Relaxed surfaces of AgSbSiO5 (C2/c)

Miller indices refer to the conventional cell with roughly a = 6.7 Å, b = 8.8 Å, c = 7.1 Å, beta = 114.5°. A slab's termination, or an adsorbate's site, needn't be the most stable one. Unless it was free, the lattice is the bulk crystal's, which may come from another functional.

A (100) slab (8 Ag, 40 O, 8 Sb and 8 Si atoms), relaxed in r2SCAN:
64
Lattice="7.2454 0 0 0 8.7548 0 0 0 25.9746" pbc="T T F"
Ag 3.217 0.172 6.675
Ag 6.839 8.582 6.675
O 5.093 1.019 6.907
O 1.47 7.735 6.907
O 6.908 2.521 7.907
O 3.285 6.234 7.907
O 2.035 3.76 8.105
O 5.657 4.995 8.105
Si 5.538 1.676 8.309
Si 1.915 7.079 8.309
Sb 0.184 4.236 8.577
Sb 3.807 4.519 8.577
O 4.379 2.694 8.9
O 0.756 6.061 8.9
O 5.914 0.578 9.445
O 2.291 8.177 9.445
O 7.078 3.818 10.418
O 3.455 4.937 10.418
O 1.539 1.869 10.824
O 5.161 6.886 10.824
Sb 2.128 0.05 11.293
Sb 5.75 8.705 11.293
O 3.954 0.686 11.368
O 0.331 8.069 11.368
Si 0.357 2.721 11.547
Si 3.979 6.034 11.547
Ag 4.032 2.931 11.582
Ag 0.409 5.824 11.582
O 6.357 1.75 11.969
O 2.734 7.005 11.969
O 0.841 3.685 12.762
O 4.464 5.07 12.762
O 1.891 0.692 13.213
O 5.513 8.062 13.213
O 3.62 2.628 14.006
O 7.243 6.127 14.006
Ag 5.945 1.446 14.393
Si 2.375 1.657 14.428
Si 5.998 7.098 14.428
Ag 2.323 7.309 14.393
O 6.023 3.691 14.607
O 2.401 5.064 14.607
Sb 0.604 4.327 14.682
Sb 4.227 4.427 14.682
O 1.193 2.509 15.151
O 4.816 6.246 15.151
O 2.899 0.559 15.557
O 6.522 8.195 15.557
O 4.063 3.8 16.53
O 0.441 4.955 16.53
O 5.598 1.683 17.074
O 1.975 7.072 17.074
Sb 2.547 0.142 17.397
Sb 6.17 8.613 17.397
Si 4.439 2.702 17.666
Si 0.817 6.053 17.666
O 0.697 0.617 17.869
O 4.32 8.137 17.869
O 3.07 1.856 18.068
O 6.692 6.899 18.068
O 4.884 3.358 19.068
O 1.261 5.397 19.068
Ag 6.761 4.205 19.3
Ag 3.138 4.55 19.3

A (110) slab (6 Ag, 30 O, 6 Sb and 6 Si atoms), relaxed in r2SCAN with the first 16 atoms held:
48
Lattice="5.5538 0 0 -1.9628 6.9744 0 0 0 28.2637" pbc="T T F"
O 0.515 2.585 12.226
Ag 3.943 1.428 12.435
Si 2.802 4.871 12.551
O 1.406 5.73 12.624
O -1.461 5.792 12.95
O 2.698 3.589 13.571
O 2.155 0.925 13.737
Sb 1.122 2.516 14.132
Sb 0.141 6.003 14.132
O 0.09 4.107 14.526
O 5.101 1.444 14.693
O 1.742 6.214 15.313
O -1.124 6.277 15.639
Si 4.996 0.162 15.713
Ag 3.855 3.604 15.829
O 1.729 2.447 16.038
Ag -0.195 3.765 7.307
O 1.763 4.666 7.318
O 4.704 0.845 7.56
O 1.786 0.988 7.882
Si 0.422 0.367 8.439
O 3.645 3.073 8.707
O -1.473 5.758 8.698
Sb 3.372 1.19 8.936
Sb 2.43 4.654 9.052
O 1.525 6.367 9.649
O 0.894 3.59 9.799
O 0.004 1.145 9.929
O 2.443 1.565 10.657
Si 0.975 2.268 10.702
Ag -0.284 5.516 10.826
O 3.064 4.47 11
O 4.734 0.563 17.264
Ag 0.566 6.491 17.437
Si 1.269 2.765 17.562
O -0.199 3.467 17.607
O 2.24 3.887 18.334
O 1.35 1.443 18.465
O -1.243 5.64 18.615
Sb 5.368 0.378 19.212
Sb 4.426 3.842 19.328
O 4.153 1.959 19.557
O 1.754 6.249 19.566
Si 1.823 4.665 19.824
O 0.458 4.044 20.382
O 3.094 4.188 20.703
O 0.481 0.367 20.946
Ag 2.44 1.267 20.957

A (22-1) slab (16 Ag, 80 O, 16 Sb and 16 Si atoms), relaxed in r2SCAN with the first 50 atoms held:
128
Lattice="11.1076 0 0 0.2815 13.0163 0 0 0 25.172" pbc="T T F"
O 1.742 7.159 10.901
O 7.296 7.159 10.901
Si 3.033 8.164 10.914
Si 8.587 8.164 10.914
O 5.644 4.911 10.989
O 11.197 4.911 10.989
Sb 1.122 3.291 11.239
Sb 6.676 3.291 11.239
O 4.43 7.342 11.178
O 9.984 7.342 11.178
O 3.65 12.257 11.301
O 9.204 12.257 11.301
O 2.155 1.671 11.49
O 7.708 1.671 11.49
Si 5.046 11.436 11.565
Si 10.6 11.436 11.565
O 0.783 12.44 11.578
O 6.337 12.44 11.578
O 2.759 9.202 12.148
O 8.313 9.202 12.148
O 5.101 2.519 12.171
O 10.654 2.519 12.171
Ag 3.855 4.95 12.385
Ag 9.409 4.95 12.385
Sb 2.104 0.075 12.586
Sb 7.657 0.075 12.586
Ag 0.633 8.215 12.787
Ag 6.187 8.215 12.787
O 1.729 3.964 13.024
O 7.283 3.964 13.024
O 4.942 10.647 13.001
O 10.496 10.647 13.001
O 3.705 0.725 13.594
O 9.259 0.725 13.594
Si 4.996 1.73 13.607
Si 10.55 1.73 13.607
O 2.334 11.494 13.682
O 7.888 11.494 13.682
O 0.839 0.909 13.871
O 6.393 0.909 13.871
Sb 3.366 9.874 13.932
Sb 8.92 9.874 13.932
O 5.613 5.823 13.994
O 11.166 5.823 13.994
O 4.399 8.254 14.183
O 9.953 8.254 14.183
Si 1.455 5.002 14.258
Si 7.009 5.002 14.258
O 2.746 6.007 14.271
O 8.3 6.007 14.271
O 6.321 1.95 6.91
Sb 9.647 0.19 7.106
O 3.594 10.132 7.199
O 11.286 10.255 7.156
O 0.179 1.33 7.354
Ag 7.552 8.296 7.529
Ag 1.857 8.906 7.647
Ag 4.47 1.586 7.76
O 6.399 10.426 7.828
Ag 3.112 12.08 7.765
O 2.254 3.441 7.876
O 8.277 3.685 7.875
Si 7.293 2.387 8.086
O 8.431 1.169 8.329
Si 1.365 2.065 8.257
O 2.55 0.981 8.407
O 5.493 7.9 8.54
O 9.52 11.722 8.454
O 1.446 5.789 8.574
O 7.023 5.798 8.597
Sb 4.84 9.71 8.63
O 4.113 5.494 8.726
O 11.194 8.123 8.71
Sb 10.299 9.915 8.726
O 9.683 5.811 8.82
Si 2.672 4.742 8.856
Si 8.354 4.906 8.953
O 6.334 2.613 9.41
Ag 7.376 11.809 9.396
O 3.18 8.964 9.502
O 8.69 9.036 9.471
O 0.459 2.521 9.55
Sb 5.598 6.401 9.783
Sb 0.141 6.489 9.831
Ag 9.645 1.51 10.274
O 2.646 4.152 10.383
O 5.334 10.353 10.38
O 8.261 4.224 10.452
O 10.964 10.308 10.453
O 10.186 2.858 14.719
O 1.781 8.942 14.72
O 4.708 2.813 14.792
O 7.397 9.014 14.789
Ag 0.397 11.655 14.898
Sb 9.901 6.676 15.341
Sb 4.444 6.765 15.388
O 9.583 10.644 15.622
O 1.353 4.13 15.701
O 6.863 4.202 15.67
Ag 2.666 1.356 15.776
O 3.709 10.552 15.762
Si 1.688 8.26 16.219
Si 7.371 8.424 16.316
Sb 10.851 3.251 16.446
O 0.359 7.354 16.352
O 5.93 7.672 16.445
Sb 5.202 3.456 16.542
O 9.956 5.043 16.462
O 4.55 5.266 16.632
O 3.02 7.367 16.575
O 8.597 7.377 16.598
O 0.522 1.444 16.718
O 1.612 11.996 16.843
O 7.493 12.185 16.765
Si 8.678 11.101 16.914
Si 2.75 10.779 17.086
O 3.643 2.74 17.344
O 1.766 9.481 17.297
O 7.789 9.725 17.295
Ag 6.93 1.085 17.407
Ag 5.573 11.58 17.412
Ag 8.185 4.26 17.525
Ag 2.49 4.869 17.642
O 9.863 11.835 17.818
O 9.864 2.91 18.016
O 6.448 3.033 17.973
Sb 0.395 12.976 18.066
O 3.721 11.216 18.262

A (11-1) slab (12 Ag, 60 O, 12 Sb and 12 Si atoms), relaxed in r2SCAN:
96
Lattice="7.458 0 0 -3.3426 10.5927 0 0 0 29.1854" pbc="T T F"
Sb 3.799 0.06 7.405
O 0.926 3.813 7.931
O -0.752 9.325 8.007
Ag 3.036 3.674 8.243
Ag 2.884 7.801 8.235
O 3.322 5.678 8.44
O 0.969 7.15 8.437
O 3.028 1.507 8.54
O 6.38 1.942 8.738
O 5.055 7.4 8.72
O 1.873 10.147 8.674
O 5.703 4.67 8.826
O -3.071 10.185 8.996
Si 4.731 5.875 9.269
Si 6.418 0.455 9.378
Sb -0.178 3.565 9.445
Sb -1.68 8.971 9.673
Si 0.838 6.809 9.996
Si 2.593 1.472 10.147
O 1.253 2.352 10.355
O 0.583 5.233 10.379
O -0.422 7.73 10.567
O -0.863 10.512 10.617
O 3.803 2.216 10.942
O 4.516 5.899 10.897
O 2.143 7.377 10.855
O 6.134 0.557 10.991
O 6.328 3.37 11.171
O 4.564 8.699 11.196
Ag 2.531 4.122 11.514
Ag 1.063 9.289 11.721
Sb 5.377 1.999 12.144
Sb 3.7 7.241 12.121
Ag -0.971 5.237 12.427
Ag -2.774 10.459 12.631
O 4.426 0.542 13.021
O 2.761 5.795 13.004
O 4.613 3.377 13.339
O 2.904 8.607 13.331
O 5.192 7.047 13.425
O 6.852 1.781 13.471
O 0.865 3.992 13.682
O -0.81 9.27 13.695
O 1.939 1.498 13.872
O 0.274 6.787 13.861
Si 0.668 2.459 14.232
Si -1.019 7.727 14.231
Sb 3.343 0.261 14.593
Sb 1.671 5.557 14.593
Si 4.361 3.387 14.954
Si 2.675 8.656 14.953
O 3.069 4.328 15.324
O 1.403 9.616 15.313
O 4.153 1.845 15.491
O 2.478 7.123 15.503
O 3.948 9.334 15.714
O 5.609 4.068 15.76
O -1.271 7.737 15.846
O 0.438 2.508 15.854
O 0.581 5.32 16.181
O -1.083 10.573 16.164
Ag 6.117 0.655 16.555
Ag 4.314 5.877 16.759
Sb -2.034 9.116 17.042
Sb -0.358 3.874 17.065
Ag 2.279 1.826 17.465
Ag 0.812 6.993 17.672
O 6.236 2.416 17.989
O 4.472 7.744 18.014
O -0.46 8.899 18.244
O -2.792 10.558 18.194
O 1.199 3.738 18.331
O -1.174 5.215 18.288
O 4.205 0.603 18.569
O 3.764 3.385 18.618
O 2.76 5.882 18.807
O 2.09 8.763 18.83
Si 0.75 9.643 19.039
Si 2.505 4.305 19.19
Sb 5.023 2.144 19.513
Sb 3.52 7.549 19.74
Si 0.268 0.067 19.808
Si -1.389 5.24 19.916
O 6.414 0.929 20.19
O 5.097 6.444 20.359
O 4.421 9.173 20.447
O 1.469 0.968 20.511
O 5.746 3.714 20.466
O 0.315 9.608 20.646
O 2.373 3.965 20.749
O 0.02 5.437 20.746
Ag 0.307 7.441 20.942
Ag 0.458 3.313 20.95
O 4.095 1.79 21.179
O 2.416 7.302 21.254
Sb 2.886 0.462 21.78
